Relaxed structures: Ia-3 Gd2O3(110) on Pnma YScO3(100)

1 cell of Gd2O3(110) on 2 of YScO3(100), with [1-11] along [01-1]; the film is strained by +4.1% and +1.1% in the plane and −1.6% along its normal. The learned potential PET-MAD placed the film on the substrate, for up to three pairs of terminations. DFT then relaxed up to 6 Å on each side of the interface, with the rest of the substrate held and the rest of the film rigid, and the same atoms of each slab alone.

The interface (40 Gd, 144 O, 28 Sc and 28 Y atoms), relaxed in r2SCAN+rVV10:
240
Lattice="5.4169 7.8883 0 -5.4169 7.8883 0 0 0 50.4" pbc="T T F"
O -1.985 3.808 6.797
O -1.985 8.026 6.798
O 3.432 8.026 6.798
O -1.985 11.697 6.797
O 0.574 1.974 7.245
O 0.574 9.863 7.245
Y -2.621 5.918 7.471
Y 2.795 5.918 7.471
Sc -0.17 3.831 7.653
Sc -0.169 8.004 7.654
Sc 5.248 8.004 7.654
Sc -0.17 11.719 7.653
O -0.506 5.918 7.808
Y -2.763 9.864 7.808
Y 2.654 9.864 7.808
O -0.506 13.807 7.808
O 1.573 4.487 8.753
O -3.843 7.346 8.753
O 1.574 7.346 8.753
O 1.573 12.375 8.753
O -1.018 3.435 9.4
O -1.016 8.395 9.402
O 4.4 8.395 9.402
O -1.018 11.324 9.4
Y 0.148 5.917 10.069
O -3.428 9.861 10.075
O 1.989 9.861 10.075
Y 0.148 13.806 10.069
Sc 2.672 3.925 10.439
Sc -2.744 7.908 10.438
Sc 2.673 7.908 10.438
Sc 2.672 11.813 10.439
O -2.031 5.917 10.685
O 3.386 5.917 10.685
Y -0.114 1.973 10.829
Y -0.114 9.861 10.829
O 1.044 4.484 11.583
O -4.371 7.349 11.584
O 1.046 7.348 11.584
O 1.044 12.373 11.583
O -1.683 3.413 12.195
O -1.683 8.42 12.195
O 3.734 8.42 12.195
O -1.683 11.301 12.195
Y -2.811 5.916 12.933
Y 2.606 5.916 12.933
O 0.702 1.972 12.97
O 0.702 9.86 12.97
Sc 0 0 13.296
Sc 0 3.944 13.296
Sc 0 7.888 13.296
Sc 0 11.832 13.296
O -0.702 5.916 13.622
O -0.702 13.805 13.622
Y -2.606 9.86 13.66
Y 2.811 9.86 13.66
O 1.683 4.476 14.398
O -3.734 7.357 14.398
O 1.683 7.357 14.398
O 1.683 12.364 14.398
O -1.025 3.413 15.052
O -1.025 8.42 15.052
O 4.392 8.42 15.052
O -1.025 11.301 15.052
Y 0.103 5.916 15.79
O -3.41 9.86 15.828
O 2.006 9.86 15.828
Y 0.102 13.805 15.79
Sc -2.708 3.944 16.154
Sc 2.708 3.944 16.154
Sc -2.708 7.888 16.154
Sc 2.708 7.888 16.154
Y -0.103 1.972 16.518
O -2.006 5.916 16.48
O 3.41 5.916 16.48
Y -0.102 9.86 16.518
O 1.025 4.476 17.255
O -4.392 7.357 17.255
O 1.025 7.357 17.255
O 1.025 12.364 17.255
O -1.683 3.413 17.91
O -1.683 8.42 17.91
O 3.734 8.42 17.91
O -1.683 11.301 17.91
Y -2.811 5.916 18.648
Y 2.606 5.916 18.648
O 0.702 1.972 18.685
O 0.702 9.86 18.685
Sc 0 0 19.011
Sc 0 3.944 19.011
Sc 0 7.888 19.011
Sc 0 11.832 19.011
O -0.702 5.916 19.337
O -0.702 13.805 19.337
Y -2.606 9.86 19.375
Y 2.811 9.86 19.375
O 1.683 4.476 20.113
O -3.734 7.357 20.113
O 1.683 7.357 20.113
O 1.683 12.364 20.113
O -1.039 11.26 20.727
O -1.031 3.41 20.771
O -1.02 8.423 20.763
O 4.392 8.435 20.756
Y 0.104 5.933 21.499
Y 0.13 13.8 21.483
O -3.419 9.853 21.59
O 2.012 9.858 21.551
Sc -2.696 11.843 21.819
Sc -2.688 7.89 21.854
Sc 2.716 7.886 21.87
Sc 2.704 11.816 21.887
O -2.014 5.912 22.193
O 3.429 5.913 22.177
Y -0.134 1.979 22.251
Y -0.094 9.861 22.251
O 1.015 4.436 22.916
O -4.359 7.357 22.945
O 1.022 7.397 22.95
O 0.999 12.32 22.938
O -1.612 11.292 23.499
O 3.774 8.429 23.58
O -1.598 8.466 23.597
O -1.713 3.384 23.659
Y -2.811 5.94 24.354
Y 2.704 5.863 24.378
O 0.568 2.026 24.583
Sc -0.036 4.059 24.64
O 0.722 9.826 24.648
Sc 0.064 7.853 24.741
Sc 0.009 11.868 24.732
Sc -0.003 15.698 24.674
O -0.704 5.961 24.928
Y -2.618 9.934 24.904
O -0.61 13.778 25.111
Y 2.877 9.763 25.222
O 1.696 4.405 25.693
O 1.788 7.302 25.723
O -3.616 7.634 25.721
O 1.716 12.297 25.756
O -1.316 11.051 26.22
O 4.436 8.359 26.371
O -0.709 3.865 26.768
Gd 0.461 5.905 27.009
O -0.566 7.976 26.956
Gd 0.402 1.996 27.095
Gd 0.842 13.924 27.223
Gd 0.315 10.079 27.311
O 2.444 9.852 27.49
Gd 3.369 7.892 28.423
O -3.287 9.889 28.393
O 0.165 12.186 28.353
O 2.079 5.809 28.524
O -2.741 5.932 28.569
Gd -2 11.765 28.596
Gd -2.092 3.727 28.709
O -0.727 1.879 28.949
Gd -1.947 8.056 28.945
O -0.163 14.841 28.964
O -0.684 9.869 29.215
Gd 0.872 2.155 30.442
O 2.381 7.925 30.449
O -0.503 4.197 30.478
O 1.954 11.486 30.497
Gd 1.127 13.727 30.513
Gd 1.133 5.854 30.625
O -0.495 7.436 30.637
O 2.46 3.843 30.68
O -3.388 8.05 30.748
Gd 0.788 9.52 30.857
O -0.481 13.823 32.136
O -0.398 1.724 32.227
Gd -1.919 3.585 32.22
O -0.834 9.924 32.349
Gd -1.89 7.803 32.443
Gd 3.528 7.804 32.444
O -2.947 5.681 32.537
O 2.035 5.992 32.662
Gd -1.86 12.023 32.666
O 2.117 9.669 32.751
O -0.805 3.94 34.149
Gd 0.817 13.992 34.083
O -0.347 7.566 34.152
Gd 0.497 1.894 34.307
O -3.293 8.134 34.257
Gd 0.446 9.781 34.31
O 2.125 3.542 34.358
Gd 0.807 5.563 34.531
O 4.63 7.729 34.462
O -0.337 11.998 34.469
Gd -1.869 7.532 35.949
O 2.125 9.888 35.864
O -3.381 5.662 35.954
O 2.466 5.978 36.073
Gd -1.888 3.86 36.172
Gd -1.891 11.749 36.171
O -0.833 9.628 36.27
O -0.401 2.057 36.388
Gd 3.506 8.076 36.392
O -0.49 5.718 36.479
Gd 0.83 10.046 37.811
O 1.971 3.607 37.874
O -2.992 7.875 37.881
Gd 1.192 5.826 38.033
O -0.49 12.063 37.984
Gd 1.143 13.714 38.036
O 4.931 7.472 38.084
O 1.985 8.04 38.19
O 2.439 11.668 38.192
Gd 0.821 1.613 38.26
O -0.474 5.925 39.538
O -0.412 9.6 39.61
Gd -1.919 11.454 39.626
O -0.841 2.039 39.777
Gd -1.885 7.811 39.82
Gd 3.535 7.797 39.835
O 2.496 5.671 39.914
Gd -1.831 4.166 40.029
O -3.34 5.997 40.08
O -3.312 9.637 40.161
Gd 0.879 6.111 41.483
O -0.707 11.81 41.48
O 5.098 7.534 41.556
O 2.118 8.087 41.584
Gd 0.538 9.761 41.695
Gd 0.414 1.862 41.792
O -0.756 7.768 41.785
O 2.155 11.462 41.772
O -0.335 4.104 41.862
Gd 0.92 13.497 42.056
O 2.179 5.615 43.146
O -3.248 9.832 43.137
Gd 3.627 7.417 43.202
Gd -1.845 3.852 43.334
Gd -1.791 11.793 43.346
O -2.672 6.006 43.392
O 4.192 9.628 43.449
Gd -1.915 8.228 43.507
O -0.475 9.879 43.647
O -0.528 13.561 43.72

The strained slab of Ia-3 Gd2O3(110) alone (40 Gd and 60 O atoms), relaxed in r2SCAN+rVV10:
100
Lattice="5.4169 7.8883 0 -5.4169 7.8883 0 0 0 30.24" pbc="T T F"
O -0.801 11.715 6.57
Gd 0.729 6.215 6.675
O -0.052 15.489 6.714
O 2.021 8.059 6.752
Gd 0.394 1.882 6.87
O -0.17 4.1 6.887
O -0.757 7.707 6.926
Gd 0.465 9.806 6.856
O 1.953 11.391 7.023
Gd 0.713 13.346 7.015
Gd 3.561 7.547 8.24
O -3.333 9.856 8.187
O 2.029 5.694 8.343
Gd -1.885 3.935 8.462
O -2.956 5.981 8.475
Gd -1.931 11.728 8.494
O -0.835 1.773 8.631
Gd -1.962 8.042 8.769
O -0.469 9.935 8.836
O -0.499 13.519 8.844
Gd 0.82 2.183 10.236
O 2.461 7.879 10.24
O 1.978 11.509 10.272
O -0.47 4.18 10.389
Gd 1.141 5.836 10.436
Gd 1.2 13.692 10.428
O -0.49 7.464 10.455
O 2.413 3.771 10.568
O -3.467 8.05 10.586
Gd 0.846 9.505 10.637
Gd -1.911 3.582 12.048
O -0.473 13.821 11.964
O -0.39 1.722 12.055
O -0.827 9.921 12.177
Gd -1.883 7.8 12.271
Gd 3.535 7.801 12.272
O -2.939 5.678 12.366
O 2.042 5.989 12.49
Gd -1.853 12.02 12.495
O 2.124 9.667 12.58
Gd 0.824 13.989 13.912
O -0.798 3.938 13.978
O -0.34 7.564 13.981
Gd 0.504 1.891 14.136
O -3.286 8.131 14.085
Gd 0.453 9.779 14.138
O 2.132 3.539 14.186
O 4.638 7.727 14.29
O -0.329 11.996 14.297
Gd 0.814 5.561 14.359
O 2.132 9.885 15.692
O -3.373 5.66 15.782
Gd -1.861 7.53 15.777
O 2.473 5.976 15.901
Gd -1.881 3.858 16
Gd -1.884 11.746 15.999
O -0.826 9.626 16.098
O -0.393 2.055 16.216
Gd 3.513 8.074 16.22
O -0.483 5.716 16.308
Gd 0.837 10.044 17.639
O 1.978 3.605 17.703
O -2.985 7.872 17.709
O -0.483 12.061 17.812
Gd 1.199 5.823 17.861
O 4.938 7.47 17.913
Gd 1.15 13.712 17.864
O 1.992 8.037 18.018
O 2.446 11.665 18.02
Gd 0.828 1.611 18.088
O -0.467 5.923 19.366
O -0.405 9.597 19.438
Gd -1.912 11.451 19.454
O -0.834 2.037 19.605
Gd -1.878 7.809 19.648
O 2.503 5.668 19.743
Gd 3.542 7.795 19.663
Gd -1.824 4.163 19.858
O -3.333 5.994 19.908
O -3.304 9.634 19.989
Gd 0.887 6.108 21.311
O -0.7 11.807 21.309
O 5.105 7.532 21.384
O 2.125 8.085 21.412
Gd 0.545 9.758 21.523
Gd 0.421 1.86 21.62
O -0.749 7.765 21.614
O 2.163 11.46 21.6
O -0.328 4.101 21.691
Gd 0.928 13.494 21.885
O 2.186 5.613 22.974
Gd 3.635 7.415 23.03
O -3.24 9.829 22.966
Gd -1.838 3.85 23.162
O -2.665 6.003 23.22
Gd -1.784 11.79 23.174
Gd -1.908 8.225 23.335
O 4.2 9.626 23.277
O -0.468 9.876 23.475
O -0.521 13.559 23.549

The interface (40 Gd, 144 O, 28 Sc and 28 Y atoms), relaxed in r2SCAN+rVV10:
240
Lattice="5.4169 7.8883 0 -5.4169 7.8883 0 0 0 51.2" pbc="T T F"
O -1.985 3.808 6.866
O -1.985 8.026 6.868
O 3.432 8.026 6.868
O -1.985 11.697 6.866
O 0.574 1.974 7.314
O 0.574 9.863 7.314
Y -2.621 5.918 7.541
Y 2.795 5.918 7.541
Sc -0.17 3.831 7.723
Sc -0.169 8.004 7.724
Sc 5.248 8.004 7.724
Sc -0.17 11.719 7.723
O -0.506 5.918 7.877
Y -2.763 9.864 7.878
Y 2.654 9.864 7.878
O -0.506 13.807 7.877
O 1.573 4.487 8.823
O -3.843 7.346 8.823
O 1.574 7.346 8.823
O 1.573 12.375 8.823
O -1.018 3.435 9.47
O -1.016 8.395 9.472
O 4.4 8.395 9.472
O -1.018 11.324 9.47
Y 0.148 5.917 10.139
O -3.428 9.861 10.145
O 1.989 9.861 10.145
Y 0.148 13.806 10.139
Sc 2.672 3.925 10.508
Sc -2.744 7.908 10.508
Sc 2.673 7.908 10.508
Sc 2.672 11.813 10.508
O -2.031 5.917 10.755
O 3.386 5.917 10.755
Y -0.114 1.973 10.898
Y -0.114 9.861 10.898
O 1.044 4.484 11.653
O -4.371 7.349 11.653
O 1.046 7.348 11.653
O 1.044 12.373 11.653
O -1.683 3.413 12.264
O -1.683 8.42 12.264
O 3.734 8.42 12.264
O -1.683 11.301 12.264
O 0.702 1.972 13.04
Y -2.811 5.916 13.002
Y 2.606 5.916 13.002
O 0.702 9.86 13.04
Sc 0 0 13.366
Sc 0 3.944 13.366
Sc 0 7.888 13.366
Sc 0 11.832 13.366
O -0.702 5.916 13.692
Y -2.606 9.86 13.73
Y 2.811 9.86 13.73
O -0.702 13.805 13.692
O 1.683 4.476 14.467
O -3.734 7.357 14.467
O 1.683 7.357 14.467
O 1.683 12.364 14.467
O -1.025 3.413 15.122
O -1.025 8.42 15.122
O 4.392 8.42 15.122
O -1.025 11.301 15.122
Y 0.103 5.916 15.86
O -3.41 9.86 15.897
O 2.006 9.86 15.897
Y 0.102 13.805 15.86
Sc -2.708 3.944 16.223
Sc 2.708 3.944 16.223
Sc -2.708 7.888 16.223
Sc 2.708 7.888 16.223
O -2.006 5.916 16.549
O 3.41 5.916 16.549
Y -0.103 1.972 16.587
Y -0.102 9.86 16.587
O 1.025 4.476 17.325
O -4.392 7.357 17.325
O 1.025 7.357 17.325
O 1.025 12.364 17.325
O -1.683 3.413 17.979
O -1.683 8.42 17.979
O 3.734 8.42 17.979
O -1.683 11.301 17.979
Y -2.811 5.916 18.717
Y 2.606 5.916 18.717
O 0.702 1.972 18.755
O 0.702 9.86 18.755
Sc 0 0 19.081
Sc 0 3.944 19.081
Sc 0 7.888 19.081
Sc 0 11.832 19.081
O -0.702 5.916 19.407
Y -2.606 9.86 19.445
Y 2.811 9.86 19.445
O -0.702 13.805 19.407
O 1.683 4.476 20.182
O -3.734 7.357 20.182
O 1.683 7.357 20.182
O 1.683 12.364 20.182
O -1.048 3.387 20.784
O 4.394 8.382 20.849
O -1.063 8.459 20.775
O -1.018 11.349 20.876
Y 0.126 5.908 21.508
Y 0.065 13.806 21.535
O 2.051 9.856 21.647
O -3.384 9.874 21.656
Sc -2.672 3.948 21.904
Sc -2.675 7.909 21.929
Sc 2.737 7.837 21.989
Sc -2.681 11.869 22.029
Y -0.108 2.002 22.288
O -1.991 5.923 22.257
O 3.389 5.916 22.342
Y -0.076 9.816 22.265
O 0.865 7.524 22.837
O 0.901 4.355 22.903
O -4.367 7.36 22.975
O 1.036 12.342 22.954
O -1.643 3.386 23.641
O 3.827 8.391 23.704
O -1.677 8.481 23.689
O -1.684 11.397 23.86
Y -2.79 5.91 24.415
O 0.563 9.851 24.499
O 0.529 1.982 24.564
Sc 0.034 4.083 24.636
Sc -5.272 7.818 24.649
Sc 0.044 7.772 24.595
Sc 0.155 11.877 24.634
O -0.721 5.931 25.029
Y 2.933 5.865 25.064
Y 2.72 9.806 25.06
O -0.339 13.795 25.056
Y -2.802 9.897 25.217
O 1.82 7.699 25.582
O 1.972 11.99 25.628
O 1.739 4.132 25.731
O -3.484 7.675 25.666
O 3.238 5.984 27.345
O 3.308 9.772 27.265
O -2.706 9.891 27.491
Gd 1.785 7.805 27.829
Gd 1.747 11.512 27.782
Gd -3.475 7.698 27.906
Gd 1.895 4.245 27.982
O 0.49 9.733 28.067
O 0.983 13.57 28.145
O 0.509 6.048 28.152
Gd -0.839 14.006 29.29
Gd -1.144 1.929 29.501
O -2.349 3.916 29.485
O -1.924 7.6 29.452
O -4.929 8.176 29.501
Gd -1.215 9.813 29.487
O 0.475 3.542 29.677
O 3.027 7.821 29.706
O -1.976 12.01 29.676
Gd -0.779 5.57 29.834
O 0.463 9.944 31.1
O 0.378 13.602 31.23
Gd -3.516 7.557 31.252
Gd 1.885 3.873 31.445
O 0.869 6.012 31.375
O -2.48 9.66 31.529
Gd 1.885 11.789 31.466
Gd 1.864 8.13 31.65
O 3.376 9.967 31.638
O -2.152 5.776 31.772
O 0.32 3.656 33.135
O -4.643 7.924 33.141
Gd -0.821 10.095 33.072
O -2.14 12.113 33.244
Gd -0.459 5.875 33.293
O 3.281 7.521 33.345
Gd -0.507 13.763 33.296
Gd -0.83 1.663 33.52
O 0.335 8.089 33.45
O 0.789 11.717 33.452
Gd 1.848 3.634 34.935
O -2.131 5.984 34.852
O -2.048 9.662 34.942
O 2.932 9.973 35.064
Gd -3.539 7.853 35.159
Gd 1.876 7.852 35.158
O 0.82 5.73 35.253
Gd 1.907 12.072 35.382
O 0.384 13.929 35.377
O 0.466 1.83 35.467
Gd -0.834 6.152 36.798
O 3.42 7.615 36.868
O -2.456 11.878 36.865
Gd -1.205 1.942 37.025
O 0.474 8.183 36.972
Gd -1.154 9.831 37.023
O 0.475 11.479 37.073
O -1.987 4.159 37.184
O -2.437 7.778 37.177
Gd -0.843 13.501 37.246
O 0.475 2.048 38.579
O 0.386 5.711 38.669
Gd 1.898 7.581 38.664
O 0.815 13.915 38.788
Gd 1.878 3.909 38.887
Gd 1.875 11.798 38.886
O 2.933 9.677 38.985
Gd -3.561 8.125 39.107
O -2.051 9.995 39.103
O 3.277 5.768 39.195
Gd -0.806 2.206 40.477
O 0.745 7.946 40.538
O 0.304 11.527 40.528
O -2.143 4.261 40.654
Gd -0.519 5.876 40.677
O -2.122 7.524 40.732
Gd -0.451 13.798 40.685
O -5.083 8.093 40.831
O 0.797 3.841 40.877
Gd -0.833 9.521 40.875
O 3.261 6.093 42.228
O 3.275 9.664 42.227
Gd 1.792 11.549 42.325
O -2.521 9.934 42.445
Gd -3.552 7.773 42.629
Gd 1.834 7.877 42.592
O 0.806 13.614 42.603
O 0.386 6.035 42.742
Gd 1.894 4.173 42.848
O 0.413 9.73 42.904
O -5.132 8.2 44.03
Gd -0.963 14.155 44.036
O -2.421 3.979 44.122
Gd -1.183 1.898 44.176
O -1.833 7.602 44.183
Gd -1.294 9.832 44.174
O 0.334 3.658 44.285
Gd -0.959 5.478 44.338
O -1.709 12 44.338
O 2.974 7.896 44.467

The strained slab of Ia-3 Gd2O3(110) alone (40 Gd and 60 O atoms), relaxed in r2SCAN+rVV10:
100
Lattice="5.4169 7.8883 0 -5.4169 7.8883 0 0 0 30.24" pbc="T T F"
O 3.272 6.018 6.567
O 3.358 9.709 6.634
Gd 1.901 11.383 6.771
Gd 1.997 7.802 6.938
O -2.827 9.963 6.858
O 1.113 13.581 6.936
Gd -3.457 7.842 6.968
Gd 1.99 4.269 7.097
O 0.526 6.087 7.145
O 0.572 9.775 7.207
Gd -0.711 13.978 8.284
O -2.385 3.92 8.541
O -1.961 7.614 8.481
Gd -1.081 1.936 8.638
O -4.87 8.123 8.561
Gd -1.204 9.84 8.567
O 0.498 3.618 8.751
O 3.078 7.773 8.828
O -1.958 12.052 8.779
Gd -0.755 5.595 8.863
O 0.485 9.94 10.215
Gd -3.476 7.547 10.34
O 0.43 13.594 10.295
O 0.867 6.031 10.437
Gd 1.906 3.902 10.532
Gd 1.901 11.78 10.544
O -2.467 9.671 10.602
Gd 1.879 8.131 10.737
O 3.389 9.976 10.737
O -2.112 5.783 10.827
O 0.34 3.659 12.217
O -4.623 7.926 12.223
Gd -0.801 10.097 12.154
O -2.121 12.114 12.326
Gd -0.44 5.877 12.375
O 3.3 7.523 12.427
Gd -0.488 13.765 12.378
O 0.354 8.091 12.533
O 0.808 11.719 12.535
Gd -0.81 1.665 12.602
O -2.112 5.986 13.934
Gd 1.867 3.636 14.017
O -2.029 9.664 14.024
O 2.951 9.975 14.147
Gd -3.52 7.855 14.241
Gd 1.895 7.854 14.24
O 0.839 5.732 14.335
O 0.485 1.832 14.549
Gd 1.926 12.074 14.464
O 0.404 13.931 14.459
Gd -0.815 6.154 15.881
O 3.439 7.617 15.95
O -2.436 11.88 15.947
Gd -1.185 1.944 16.107
O 0.493 8.185 16.054
Gd -1.134 9.833 16.105
O 0.494 11.481 16.155
O -1.968 4.161 16.266
O -2.418 7.78 16.259
Gd -0.824 13.503 16.328
O 0.494 2.05 17.661
Gd 1.917 7.583 17.746
O 0.405 5.713 17.752
O 0.835 13.918 17.87
Gd 1.897 3.911 17.969
Gd 1.894 11.8 17.968
O 2.952 9.679 18.067
Gd -3.542 8.127 18.189
O -2.032 9.997 18.186
O 3.296 5.769 18.277
Gd -0.786 2.208 19.559
O 0.764 7.948 19.62
O 0.324 11.529 19.61
O -2.123 4.263 19.736
Gd -0.5 5.878 19.759
O -2.103 7.526 19.814
Gd -0.432 13.8 19.767
O -5.064 8.095 19.913
O 0.816 3.843 19.959
Gd -0.814 9.523 19.957
O 3.28 6.095 21.31
O 3.294 9.666 21.309
Gd 1.811 11.551 21.407
O -2.502 9.936 21.527
Gd -3.533 7.775 21.712
Gd 1.853 7.879 21.674
O 0.825 13.616 21.685
O 0.405 6.037 21.824
Gd 1.913 4.175 21.93
O 0.432 9.732 21.987
O -5.113 8.202 23.112
Gd -0.944 14.157 23.119
O -2.401 3.981 23.204
Gd -1.164 1.9 23.258
O -1.814 7.604 23.265
Gd -1.274 9.834 23.256
O 0.354 3.66 23.367
Gd -0.939 5.48 23.42
O -1.69 12.002 23.42
O 2.993 7.898 23.549
